Relaxed surfaces of CdCa4SbBi9O30 (P3)

Miller indices refer to the conventional cell with roughly a = 5.5 Å, c = 24.5 Å. A slab's termination, or an adsorbate's site, needn't be the most stable one. Unless it was free, the lattice is the bulk crystal's, which may come from another functional.

A (0001) slab (36 Bi, 16 Ca, 4 Cd, 120 O and 4 Sb atoms), relaxed in r2SCAN+rVV10 with the first 94 atoms held:
180
Lattice="5.4961 0 0 0 9.5194 0 0 0 64.0653" pbc="T T F"
Bi 2.748 1.587 19.698
Bi 0 3.173 19.697
Bi 0 6.346 19.698
Bi 2.748 7.933 19.697
O 3.521 0 20.844
O 0.987 1.711 20.844
O 3.736 3.049 20.844
O 0.773 4.759 20.844
O 3.735 6.47 20.844
O 0.988 7.809 20.844
Ca 0 0 22.185
Ca 2.748 4.76 22.185
O 1.976 -0.001 23.523
O 4.509 1.711 23.523
O 1.76 3.049 23.523
O 4.724 4.759 23.523
O 1.761 6.471 23.523
O 4.508 7.809 23.523
Bi 2.748 1.587 24.669
Bi 0 3.173 24.671
Bi 0 6.346 24.669
Bi 2.748 7.933 24.671
O 3.522 0.001 25.816
O 0.988 1.709 25.816
O 3.734 3.05 25.816
O 0.774 4.76 25.816
O 3.736 6.469 25.816
O 0.986 7.81 25.816
Ca 0 0 27.158
Ca 2.748 4.76 27.158
O 4.51 1.72 28.488
O 1.751 3.045 28.488
O 4.731 4.754 28.488
O 1.762 6.48 28.488
O 4.499 7.805 28.488
O 1.983 9.514 28.488
Bi 2.748 1.587 29.624
Bi 0 3.173 29.649
Bi 0 6.346 29.624
Bi 2.748 7.933 29.649
O 3.551 0.008 30.768
O 0.979 1.681 30.768
O 3.714 3.071 30.768
O 0.803 4.767 30.768
O 3.727 6.441 30.768
O 0.966 7.831 30.768
Cd 0 0 32.033
Cd 2.748 4.76 32.033
O 4.569 1.758 33.266
O 1.689 3.078 33.266
O 4.734 4.684 33.266
O 1.821 6.518 33.266
O 4.437 7.838 33.266
O 1.986 9.443 33.266
Bi 2.748 1.587 34.34
Bi 0 6.346 34.34
Sb 0 3.173 34.354
Sb 2.748 7.933 34.354
O 0.949 1.784 35.444
O 3.818 3.046 35.444
O 0.729 4.69 35.444
O 3.697 6.543 35.444
O 1.07 7.806 35.444
O 3.477 9.449 35.444
Ca 0 0 36.756
Ca 2.748 4.76 36.756
O 1.97 0.005 38.104
O 4.507 1.704 38.104
O 1.767 3.052 38.104
O 4.718 4.764 38.104
O 1.759 6.463 38.104
O 4.515 7.811 38.104
Bi 0 3.173 39.242
Bi 2.748 7.933 39.242
Bi 2.748 1.587 39.256
Bi 0 6.346 39.256
O 0.985 1.714 40.396
O 3.739 3.049 40.396
O 0.771 4.756 40.396
O 3.733 6.473 40.396
O 0.991 7.809 40.396
O 3.519 9.516 40.396
Ca 0 0 41.735
Ca 2.748 4.76 41.735
O 1.975 0 43.073
O 4.508 1.71 43.073
O 1.761 3.049 43.073
O 4.723 4.76 43.073
O 1.76 6.47 43.073
O 4.509 7.809 43.073
Bi 2.748 1.587 44.221
Bi 0 3.173 44.22
Bi 0 6.346 44.221
Bi 2.748 7.933 44.22
Cd 0.02 0 8.431
O 1.722 6.673 8.638
O 4.377 7.745 8.63
O 2.131 9.476 8.635
O 4.496 1.843 8.678
O 1.613 2.92 8.689
O 4.815 4.667 8.716
Bi 2.73 1.639 9.836
Sb 0.012 3.197 9.811
Bi 0.016 6.293 9.752
Sb 2.732 7.906 9.78
O 1.015 7.903 10.837
O 3.552 9.445 10.811
O 0.873 1.688 10.887
O 3.834 3.055 10.935
O 0.779 4.675 10.94
O 3.698 6.551 10.877
Ca 2.766 4.784 12.22
Ca 5.48 9.495 12.271
O 1.989 0.002 13.573
O 4.51 1.697 13.586
O 1.772 3.048 13.57
O 4.718 4.765 13.585
O 1.748 6.48 13.575
O 4.503 7.794 13.589
Bi 2.751 1.588 14.733
Bi 0.005 3.172 14.71
Bi 5.494 6.342 14.74
Bi 2.744 7.931 14.73
O 0.987 1.713 15.869
O 3.746 3.049 15.87
O 0.779 4.752 15.87
O 3.729 6.468 15.88
O 0.983 7.812 15.878
O 3.517 9.517 15.878
Ca 5.494 0.005 17.214
Ca 2.75 4.753 17.213
O 1.975 0.001 18.551
O 4.507 1.712 18.551
O 1.76 3.047 18.55
O 4.724 4.76 18.551
O 1.761 6.469 18.552
O 4.509 7.81 18.552
O 3.52 0 45.367
O 0.988 1.711 45.367
O 3.736 3.049 45.367
O 0.773 4.759 45.367
O 3.736 6.471 45.367
O 0.988 7.809 45.367
Ca 5.494 0 46.705
Ca 2.75 4.76 46.704
O 1.966 0 48.049
O 4.508 1.708 48.045
O 1.762 3.052 48.046
O 4.727 4.76 48.042
O 1.763 6.468 48.046
O 4.508 7.812 48.045
Bi 2.746 1.586 49.193
Bi 0.001 3.173 49.189
Bi 0.001 6.347 49.189
Bi 2.746 7.934 49.193
O 3.52 0 50.334
O 3.738 3.047 50.332
O 3.738 6.473 50.332
O 0.992 1.722 50.35
O 0.754 4.76 50.351
O 0.992 7.798 50.35
Ca 5.475 0 51.687
Ca 2.768 4.76 51.652
O 1.933 0 52.988
O 4.49 1.73 53.007
O 4.49 7.79 53.007
O 1.832 3.157 53.099
O 4.647 4.76 53.137
O 1.832 6.364 53.099
Bi 2.736 1.548 54.193
Bi 0.014 3.132 54.176
Bi 0.013 6.389 54.177
Bi 2.736 7.972 54.193
O 3.5 0.001 55.296
O 1.059 1.832 55.365
O 3.797 2.958 55.396
O 0.619 4.76 55.418
O 3.797 6.562 55.396
O 1.059 7.688 55.365
Cd 2.722 4.76 55.611
